Relaxed surfaces of Be3Zn2Te5 (P21)

Miller indices refer to the conventional cell with roughly a = 7.1 Å, b = 6.8 Å, c = 10.9 Å, beta = 109.1°. A slab's termination, or an adsorbate's site, needn't be the most stable one. Unless it was free, the lattice is the bulk crystal's, which may come from another functional.

A (001) slab (6 Be, 10 Te and 4 Zn atoms), relaxed in r2SCAN:
20
Lattice="6.7888 0 0 0 7.1075 0 0 0 22.7284" pbc="T T F"
Te 4.377 6.717 6.969
Te 0.727 4.127 7.203
Zn 3.187 4.589 7.737
Be 6.544 6.215 7.765
Te 0.804 0.642 9.292
Zn 3.476 0.552 9.251
Be 0.062 3.039 9.293
Te 4.379 3.037 9.448
Te 0.981 4.202 11.275
Be 0.079 6.503 11.308
Be 3.473 4.156 11.421
Te 4.375 6.456 11.454
Te 0.985 0.514 13.281
Be 3.456 0.512 13.435
Te 4.198 2.909 13.437
Zn 0.081 2.999 13.477
Be 3.149 4.443 14.964
Zn 6.581 6.069 14.991
Te 4.121 6.532 15.526
Te 0.983 3.941 15.759

A (100) slab (12 Be, 20 Te and 8 Zn atoms), relaxed in r2SCAN:
40
Lattice="6.7888 0 0 0 10.8954 0 0 0 26.6983" pbc="T T F"
Te 4.351 5.25 7.038
Te 0.714 7.827 7.484
Be 6.556 5.688 7.731
Zn 3.176 7.318 7.972
Te 4.072 1.52 8.265
Zn 6.503 1.738 8.911
Be 3.534 3.821 8.855
Te 0.989 4.002 8.909
Be 0.039 8.51 9.733
Te 4.37 8.732 9.793
Be 3.441 0.105 10.127
Te 0.981 10.746 10.141
Te 4.367 4.573 11.072
Be 0.058 4.72 11.111
Te 0.788 7.026 11.585
Zn 3.437 6.998 11.57
Te 4.188 0.866 12.349
Zn 0.031 0.762 12.435
Te 0.985 3.201 12.779
Be 3.45 3.15 12.854
Be 0.056 7.746 13.844
Te 4.379 7.695 13.919
Te 0.794 10.029 14.349
Zn 3.425 10.133 14.263
Zn 0.043 3.898 15.128
Te 4.182 3.869 15.113
Be 3.453 6.176 15.588
Te 0.973 6.322 15.626
Te 4.375 0.149 16.557
Be 0.047 10.79 16.571
Te 0.976 2.163 16.905
Be 3.433 2.385 16.965
Te 4.384 6.893 17.79
Be 0.14 7.074 17.843
Zn 3.108 9.158 17.787
Te 0.677 9.376 18.433
Zn 6.57 3.578 18.726
Be 3.161 5.208 18.968
Te 4.109 3.069 19.214
Te 0.957 5.645 19.661

A (10-1) slab (12 Be, 20 Te and 8 Zn atoms), relaxed in r2SCAN with the first 16 atoms held:
40
Lattice="6.7888 0 0 0 10.8973 0 0 0 26.7673" pbc="T T F"
Be 6.784 8.902 11.152
Te 4.332 9.032 11.272
Te 0.737 6.6 11.627
Zn 3.379 6.594 11.585
Te 4.132 1.978 12.443
Zn 6.773 1.984 12.486
Te 0.938 10.443 12.798
Be 3.39 10.573 12.919
Be 6.786 5.792 13.848
Te 4.325 5.691 13.869
Be 3.404 3.465 14.274
Te 0.923 3.579 14.37
Zn 6.772 9.76 15.15
Te 4.143 9.872 15.146
Te 0.748 7.283 15.643
Zn 3.377 7.395 15.639
Te 4.289 8.075 6.996
Te 0.905 5.823 7.583
Be 6.511 7.851 7.733
Be 3.188 6.28 8.054
Te 4.023 1.359 8.241
Zn 6.426 1.043 8.925
Te 0.791 9.618 8.924
Zn 3.489 9.772 8.857
Te 4.318 4.975 9.707
Be 0.019 5.136 9.754
Be 3.395 2.706 10.167
Te 0.924 2.894 10.189
Te 4.312 2.662 16.423
Be 0.013 2.858 16.552
Te 0.922 0.591 16.927
Be 3.385 0.436 16.974
Zn 3.056 4.458 17.811
Be 0.069 6.547 17.91
Te 4.349 6.691 18.04
Te 0.625 4.236 18.453
Zn 6.516 10.08 18.752
Be 3.114 8.479 19.025
Te 4.06 10.634 19.216
Te 0.908 8.018 19.688

A (30-4) slab (30 Be, 50 Te and 20 Zn atoms), relaxed in r2SCAN:
100
Lattice="6.7888 0 0 0 35.6505 0 0 0 22.7629" pbc="T T F"
Te 0.971 2.294 6.851
Te 4.115 4.87 7.111
Te 0.981 16.785 7.133
Te 4.131 26.353 7.13
Te 4.363 33.129 7.061
Te 0.731 9.453 7.245
Te 4.377 12.104 7.247
Te 4.378 18.999 7.168
Te 0.733 23.456 7.191
Te 0.968 30.828 7.283
Be 3.132 2.794 7.653
Zn 6.581 4.425 7.662
Zn 3.187 9.905 7.789
Be 6.591 11.541 7.834
Be 3.219 17.061 7.849
Zn 3.13 24.1 7.794
Zn 6.538 25.758 7.754
Be 3.253 31.186 7.813
Be 6.591 32.809 7.784
Be 6.612 18.687 7.889
Zn 0.058 1.27 9.087
Te 4.192 1.294 9.189
Be 3.462 5.879 9.243
Te 0.997 13.094 9.186
Te 4.379 29.634 9.237
Zn 3.449 34.381 9.177
Te 4.384 8.163 9.302
Be 0.061 8.321 9.308
Be 3.473 13.118 9.274
Zn 0.064 15.583 9.283
Be 3.457 27.332 9.264
Te 0.983 27.472 9.286
Be 0.082 29.764 9.299
Te 0.801 34.362 9.284
Te 0.974 6.026 9.355
Te 4.193 15.495 9.385
Zn 3.454 20.102 9.363
Be 0.057 22.544 9.353
Te 0.799 20.174 9.497
Te 4.376 22.587 9.499
Be 3.449 2.438 11.239
Te 0.979 2.532 11.238
Te 4.367 4.72 11.229
Be 0.07 4.808 11.289
Te 0.982 23.703 11.318
Te 0.811 9.386 11.404
Zn 3.451 9.472 11.395
Zn 0.056 11.932 11.368
Te 4.205 12.018 11.359
Be 3.446 23.803 11.409
Zn 0.049 26.175 11.381
Te 4.187 26.174 11.354
Te 0.793 30.881 11.409
Zn 3.443 30.879 11.382
Be 0.052 33.252 11.354
Te 4.376 33.352 11.445
Be 3.464 16.596 11.474
Te 0.973 16.685 11.534
Te 4.374 18.873 11.525
Be 0.055 18.966 11.524
Te 4.193 1.23 13.266
Te 0.982 34.468 13.264
Zn 0.06 1.302 13.4
Te 0.799 5.909 13.378
Te 4.369 15.379 13.408
Be 3.452 34.51 13.41
Zn 3.458 5.821 13.48
Be 0.078 8.286 13.489
Be 3.456 13.083 13.455
Te 0.99 13.241 13.461
Be 0.067 15.525 13.52
Te 4.195 22.693 13.479
Be 3.477 27.291 13.464
Te 0.985 27.421 13.526
Te 4.377 29.582 13.477
Be 0.062 29.723 13.499
Te 4.391 8.31 13.577
Te 0.797 20.111 13.574
Zn 0.055 22.673 13.586
Zn 3.453 20.134 13.676
Be 3.217 2.717 14.873
Be 6.614 4.343 14.914
Be 3.197 9.863 14.929
Zn 6.582 11.5 14.974
Be 3.197 24.246 14.979
Be 6.647 25.868 14.95
Zn 3.143 31.296 15.009
Zn 6.525 32.954 14.969
Zn 3.186 16.979 15.101
Be 6.527 18.61 15.11
Te 0.982 9.3 15.516
Te 4.125 11.951 15.518
Te 4.363 26.227 15.48
Te 0.983 2.405 15.595
Te 4.376 4.62 15.63
Te 0.737 30.702 15.633
Te 4.127 33.599 15.571
Te 0.721 16.535 15.652
Te 0.969 23.925 15.702
Te 4.366 19.111 15.912

A (101) slab (18 Be, 30 Te and 12 Zn atoms), relaxed in r2SCAN:
60
Lattice="6.7888 0 0 0 14.8223 0 0 0 28.6975" pbc="T T F"
Te 0.685 5.556 7.053
Te 4.351 2.963 7.722
Zn 3.114 5.193 7.72
Te 0.653 9.448 8.014
Be 6.559 3.685 8.162
Zn 3.07 9.334 8.677
Be 0.096 7.209 8.786
Te 4.379 7.127 8.918
Te 0.927 13.264 8.889
Be 3.13 13.298 9.623
Be 0.119 11.116 9.714
Te 4.392 11.291 9.71
Te 0.964 2.561 9.89
Be 3.438 2.605 9.958
Zn 0.045 0.164 10.616
Te 4.184 0.344 10.627
Te 0.969 6.682 11.039
Be 3.452 6.535 11.128
Te 4.178 4.245 11.687
Zn 0.037 4.29 11.678
Te 0.787 10.573 12.049
Zn 3.426 10.521 12.092
Te 4.376 8.148 12.739
Be 0.071 8.292 12.657
Te 0.787 14.5 13.125
Zn 3.415 14.554 13.092
Be 0.057 12.241 13.725
Te 4.382 12.222 13.847
Te 0.985 3.537 14.016
Be 3.436 3.719 13.98
Be 0.042 1.392 14.717
Te 4.379 1.574 14.682
Te 0.987 7.711 14.851
Be 3.451 7.693 14.972
Zn 0.021 5.379 15.606
Te 4.182 5.434 15.573
Be 3.466 11.642 16.041
Te 0.982 11.786 15.959
Zn 0.032 9.413 16.605
Te 4.182 9.361 16.648
Zn 3.432 0.821 17.019
Te 0.783 0.866 17.01
Be 0.057 13.398 17.569
Te 4.364 13.251 17.658
Te 0.79 4.766 18.071
Zn 3.44 4.946 18.082
Be 0.043 2.505 18.74
Te 4.358 2.55 18.808
Te 0.998 8.643 18.987
Be 3.513 8.817 18.983
Be 6.524 6.635 19.075
Te 4.321 6.669 19.808
Te 0.985 12.806 19.78
Be 3.49 12.725 19.912
Zn 6.465 10.599 20.02
Be 3.165 1.425 20.535
Te 4.048 10.486 20.684
Te 0.956 2.148 20.976
Zn 6.508 14.74 20.978
Te 4.079 14.377 21.645

A (20-1) slab (18 Be, 30 Te and 12 Zn atoms), relaxed in r2SCAN:
60
Lattice="6.7888 0 0 0 20.6012 0 0 0 22.6915" pbc="T T F"
Te 4.057 1.142 6.937
Te 4.321 5.066 7.031
Te 4.321 9.392 7.076
Te 4.057 13.405 7.058
Te 4.325 17.364 7.082
Zn 6.447 1.06 7.703
Zn 6.48 13.399 7.735
Be 6.51 5.192 7.79
Be 6.515 9.241 7.804
Be 6.513 17.465 7.842
Te 0.991 3.225 8.228
Te 1 11.209 8.213
Be 3.514 3.12 8.273
Zn 3.541 7.214 8.302
Be 3.512 11.361 8.285
Be 3.536 15.419 8.343
Zn 3.543 19.558 8.293
Te 0.818 7.214 8.477
Te 0.985 15.537 8.468
Te 0.838 19.474 8.468
Zn 0.046 3.111 10.745
Te 4.188 3.09 10.677
Zn 0.047 11.332 10.72
Te 4.201 11.417 10.656
Te 4.373 15.377 10.678
Te 4.379 7.097 10.832
Be 0.067 15.493 10.791
Be 0.058 19.535 10.831
Te 4.388 19.67 10.818
Be 0.052 7.174 10.867
Be 3.446 13.426 11.824
Te 0.994 0.929 11.874
Be 3.452 1.064 11.86
Be 3.461 5.106 11.9
Te 0.985 13.502 11.859
Zn 3.441 17.488 11.946
Te 0.979 5.222 12.013
Te 0.807 9.183 12.035
Zn 3.441 9.267 11.972
Te 0.794 17.509 12.014
Te 4.232 1.125 14.224
Te 4.379 5.062 14.224
Te 4.212 13.385 14.215
Be 0.141 5.18 14.348
Zn 0.148 1.041 14.398
Be 0.118 9.238 14.407
Zn 0.146 13.385 14.389
Be 0.119 17.479 14.419
Te 4.394 9.391 14.479
Te 4.386 17.374 14.463
Be 3.118 3.134 14.849
Be 3.121 11.358 14.887
Be 3.116 15.407 14.902
Zn 3.086 7.2 14.956
Zn 3.052 19.539 14.989
Te 0.93 3.235 15.609
Te 0.663 7.194 15.634
Te 0.926 11.207 15.615
Te 0.926 15.533 15.661
Te 0.663 19.457 15.754

A (10-3) slab (18 Be, 30 Te and 12 Zn atoms), relaxed in r2SCAN:
60
Lattice="6.7888 0 0 0 20.5411 0 0 0 22.8747" pbc="T T F"
Te 0.941 3.128 6.928
Te 0.673 19.351 6.995
Te 0.923 7.364 7.161
Te 0.666 15.338 7.192
Te 0.915 11.284 7.296
Be 3.069 3.176 7.847
Zn 3.041 19.543 7.807
Be 3.124 7.237 7.885
Be 3.159 11.214 7.887
Zn 3.084 15.355 7.859
Zn 0.152 1.037 8.297
Te 4.38 9.22 8.346
Zn 0.156 5.176 8.368
Te 4.395 13.187 8.369
Be 0.118 13.293 8.432
Be 0.107 17.41 8.38
Te 4.232 1.188 8.516
Te 4.211 5.185 8.496
Be 0.146 9.276 8.451
Te 4.392 17.466 8.59
Te 0.99 17.509 10.688
Te 0.985 1.191 10.839
Te 0.808 13.235 10.796
Be 3.451 1.109 10.883
Te 0.976 5.139 10.914
Be 3.46 5.104 10.891
Te 0.793 9.193 10.853
Zn 3.434 9.205 10.876
Zn 3.44 13.341 10.872
Be 3.449 17.544 10.878
Be 0.065 3.138 11.984
Te 4.37 3.103 11.96
Be 0.057 7.134 11.992
Te 4.379 7.052 12.036
Be 0.054 11.239 11.997
Zn 0.045 15.443 12.003
Zn 0.04 19.579 11.998
Te 4.187 19.591 12.022
Te 4.202 15.549 12.078
Te 4.385 11.275 12.187
Te 0.998 11.318 14.285
Te 0.816 3.058 14.379
Te 0.838 7.054 14.359
Be 3.512 15.491 14.443
Be 3.54 19.508 14.424
Zn 3.55 3.066 14.507
Be 3.501 11.374 14.495
Te 1.001 15.597 14.506
Te 0.986 19.564 14.529
Zn 3.547 7.205 14.577
Be 6.519 1.006 14.99
Be 6.463 5.067 15.028
Zn 6.478 13.429 15.015
Be 6.554 17.569 14.987
Zn 6.436 9.241 15.068
Te 4.309 17.499 15.579
Te 4.317 0.879 15.714
Te 4.06 13.445 15.682
Te 4.335 5.114 15.946
Te 4.067 9.432 15.879

A (10-2) slab (18 Be, 30 Te and 12 Zn atoms), relaxed in r2SCAN with the first 24 atoms held:
60
Lattice="6.7888 0 0 0 14.8266 0 0 0 28.7956" pbc="T T F"
Zn 6.772 5.768 11.743
Te 4.143 5.869 11.79
Te 0.737 14.261 12.109
Zn 3.379 14.274 12.068
Be 6.784 1.702 12.728
Te 4.332 1.763 12.894
Be 3.404 10.266 13.048
Te 0.923 10.325 13.185
Te 4.325 12.435 13.696
Be 6.786 12.534 13.723
Be 3.392 6.385 14.066
Te 0.931 6.484 14.093
Te 4.318 8.594 14.603
Be 0.01 8.653 14.74
Te 0.938 2.329 14.894
Be 3.39 2.391 15.061
Zn 6.773 4.645 15.72
Te 4.132 4.658 15.679
Te 0.748 13.05 15.998
Zn 3.377 13.151 16.045
Zn 6.772 0.655 16.681
Te 4.143 0.757 16.728
Te 0.737 9.148 17.047
Zn 3.379 9.162 17.006
Te 0.639 4.473 7.107
Zn 3.076 4.782 7.769
Te 4.303 7.022 7.842
Te 0.862 0.573 8.138
Be 6.523 6.326 8.25
Be 3.108 0.676 8.725
Te 4.333 2.707 8.729
Be 0.051 2.769 8.782
Te 0.878 11.585 8.968
Te 4.337 13.669 9.63
Be 3.093 11.625 9.676
Be 0.1 13.753 9.76
Te 0.921 7.485 9.958
Be 3.394 7.477 10.057
Zn 0.012 9.877 10.724
Te 4.13 9.756 10.754
Te 0.745 3.333 11.072
Zn 3.373 3.439 11.119
Be 6.778 11.412 17.655
Te 4.323 11.482 17.836
Be 3.425 5.086 18.029
Te 0.925 5.241 18.118
Te 4.31 7.308 18.659
Be 6.781 7.454 18.728
Be 3.465 1.281 19.033
Te 0.954 1.392 19.064
Be 6.522 3.426 19.075
Te 4.27 3.501 19.664
Te 0.943 12.035 19.853
Be 3.445 12.159 20.046
Zn 6.424 14.247 20.085
Zn 3.093 8.539 20.614
Te 4.01 14.435 20.738
Te 0.679 7.795 21.045
Zn 6.43 10.124 21.061
Te 4.05 10.583 21.834
